Relaxed surfaces of LaSrAuSi3 (Fmmm)

Miller indices refer to the conventional cell with roughly a = 8.4 Å, b = 9.2 Å, c = 14.4 Å. A slab's termination, or an adsorbate's site, needn't be the most stable one. Unless it was free, the lattice is the bulk crystal's, which may come from another functional.

A (111) slab (4 Au, 4 La, 12 Si and 4 Sr atoms), relaxed in r2SCAN:
24
Lattice="6.2045 0 0 -2.8221 7.8411 0 0 0 25.151" pbc="T T F"
Si 1.662 0.652 8.02
Si 0.272 4.523 8.051
Sr 4.928 1.78 8.188
La 3.59 5.751 8.285
Si 1.834 2.902 8.764
Au 0.44 6.84 8.842
Au 3.393 3.433 10.623
Si 2.032 7.36 10.656
Sr 1.694 0.609 11.228
La 0.287 4.544 11.215
Si 4.799 1.69 11.647
Si 3.365 5.666 11.635
Si 0.017 2.175 13.516
Si -1.417 6.151 13.504
La 3.095 3.297 13.936
Sr 1.689 7.232 13.923
Si 1.35 0.481 14.495
Au -0.011 4.409 14.528
Au 2.942 1.001 16.309
Si 1.549 4.939 16.387
La -0.208 2.09 16.866
Sr -1.545 6.061 16.963
Si 3.11 3.318 17.1
Si 1.721 7.189 17.131

A (111) slab (4 Au, 4 La, 12 Si and 4 Sr atoms), relaxed in r2SCAN:
24
Lattice="6.2045 0 0 -2.8221 7.8411 0 0 0 25.1179" pbc="T T F"
Si 1.833 7.272 7.956
Sr 1.664 0.561 8.218
Au 3.188 3.354 8.189
La 0.239 4.555 8.327
Si 4.876 1.65 8.689
Si 3.345 5.712 8.793
Si -1.44 6.166 10.631
Si -0.044 2.143 10.654
La 3.082 3.306 11.155
Sr 1.711 7.25 11.172
Si 1.437 0.523 11.58
Au 0.01 4.422 11.556
Si 1.385 4.883 13.537
Au 2.813 0.984 13.562
Sr -1.711 5.997 13.946
La -0.26 2.101 13.963
Si 2.866 3.264 14.464
Si 1.44 7.082 14.486
Si 2.86 7.536 16.325
Si 4.151 3.756 16.429
La 2.583 0.851 16.791
Au -0.365 2.052 16.929
Sr 1.158 4.845 16.9
Si -1.833 5.976 17.162

A (012) slab (8 Au, 8 La, 24 Si and 8 Sr atoms), relaxed in r2SCAN:
48
Lattice="8.369 0 0 -4.1845 11.6568 0 0 0 25.0865" pbc="T T F"
Si 2.141 3.339 7.924
Si 6.227 3.341 7.924
Si 4.184 9.071 7.976
Sr -0.001 0.923 8.148
Sr 4.185 0.891 8.14
Au 0 9.106 8.188
La -2.119 6.699 8.353
La 2.119 6.699 8.352
Au 0 4.187 8.734
Si 4.184 4.195 8.712
Si -2.196 9.992 8.762
Si 2.196 9.992 8.762
Si 0 5.752 10.644
Si -2.141 11.517 10.623
Si 2.14 11.518 10.622
Au 4.184 5.734 10.65
La 2.089 3.168 11.147
La 6.279 3.168 11.147
Sr 0 8.991 11.204
Sr 4.184 9.027 11.18
Au 4.184 0.634 11.517
Si 0 0.662 11.567
Si -2.051 6.47 11.587
Si 2.051 6.47 11.588
Si 4.185 2.084 13.52
Si -2.051 7.933 13.499
Si 2.051 7.933 13.5
Au 0.001 2.111 13.57
Sr 0 5.412 13.883
Sr 4.185 5.376 13.907
La -2.089 11.235 13.939
La 2.09 11.234 13.939
Si 0 8.651 14.443
Au 4.185 8.669 14.436
Si 2.141 2.886 14.464
Si 6.229 2.885 14.464
Si 2.196 4.411 16.324
Si 6.173 4.41 16.325
Au 0 10.215 16.352
Si 4.185 10.207 16.374
La -2.119 7.704 16.735
La 2.119 7.704 16.733
Sr 4.185 1.823 16.938
Sr 0 1.855 16.947
Au 0 5.297 16.898
Si 4.185 5.332 17.111
Si -2.141 11.063 17.163
Si 2.142 11.062 17.163

A (110) slab (8 Au, 8 La, 24 Si and 8 Sr atoms), relaxed in r2SCAN:
48
Lattice="6.2045 0 0 0 14.4134 0 0 0 28.0511" pbc="T T F"
Sr 4.841 0 7.858
Si 1.613 1.155 8.121
Si 1.613 13.258 8.121
La 0.228 3.618 9.339
La 0.228 10.796 9.339
Au 3.286 2.383 9.463
Au 3.286 12.031 9.463
Si 3.124 4.81 9.559
Si 3.124 9.604 9.559
Si 4.687 5.999 10.842
Sr 1.614 7.207 10.832
Si 4.687 8.414 10.842
Si 4.845 1.19 10.949
Si 4.845 13.223 10.949
Sr 1.712 0 11.082
Au 6.176 4.831 12.438
Au 6.176 9.583 12.438
Si 0.011 2.379 12.47
La 3.112 3.575 12.507
La 3.112 10.838 12.507
Si 0.011 12.034 12.47
Sr 4.525 0 14.033
Si 1.377 1.2 14.041
Si 1.445 6.006 14.01
Sr 4.502 7.207 14.018
Si 1.445 8.407 14.01
Si 1.377 13.213 14.041
La 5.915 3.631 15.544
La 5.915 10.782 15.544
Au 2.851 2.376 15.613
Si 2.811 4.827 15.582
Si 2.811 9.586 15.582
Au 2.851 12.037 15.613
Sr 1.11 7.207 16.969
Si 4.182 6.017 17.103
Si 4.182 8.397 17.103
Sr 1.208 0 17.219
Si 4.339 1.207 17.209
Si 4.339 13.206 17.209
Si 5.903 2.397 18.492
Si 5.903 12.017 18.492
Au 5.741 4.824 18.588
Au 5.741 9.59 18.588
La 2.594 3.589 18.713
La 2.594 10.824 18.713
Si 1.21 6.052 19.93
Si 1.21 8.362 19.93
Sr 4.186 7.207 20.193

A (001) slab (8 Au, 8 La, 24 Si and 8 Sr atoms), relaxed in r2SCAN:
48
Lattice="8.369 0 0 0 9.1622 0 0 0 30.0534" pbc="T T F"
Sr 4.184 2.237 7.809
Sr 0 2.344 7.809
Si 2.032 0.263 8.999
Si 6.337 0.263 8.999
Si 2.153 4.318 8.999
Si 6.216 4.318 8.999
Si 0 0.013 10.164
Au 4.184 0.047 10.168
Au 0 4.534 10.168
Si 4.184 4.568 10.164
La 2.092 6.872 11.223
La 6.277 6.872 11.223
La 2.092 2.291 11.516
La 6.277 2.291 11.516
Si 0 4.646 12.639
Au 4.184 4.656 12.627
Au 0 9.087 12.627
Si 4.184 9.097 12.639
Si 2.054 4.59 13.822
Si 6.315 4.59 13.822
Si 2.13 9.154 13.822
Si 6.239 9.154 13.822
Sr 0 2.306 15.004
Sr 4.184 2.275 15.004
Sr 0 6.856 15.05
Sr 4.184 6.887 15.05
Si 2.13 0.009 16.232
Si 6.239 0.009 16.232
Si 2.054 4.573 16.232
Si 6.315 4.573 16.232
Au 0 0.075 17.427
Si 4.184 0.065 17.414
Si 0 4.516 17.414
Au 4.184 4.506 17.427
La 2.092 6.872 18.538
La 6.277 6.872 18.538
La 2.092 2.291 18.83
La 6.277 2.291 18.83
Au 0 4.628 19.886
Si 4.184 4.594 19.89
Si 0 9.149 19.89
Au 4.184 9.115 19.886
Si 2.153 4.845 21.054
Si 6.216 4.845 21.054
Si 2.032 8.899 21.054
Si 6.337 8.899 21.054
Sr 0 6.818 22.245
Sr 4.184 6.925 22.245
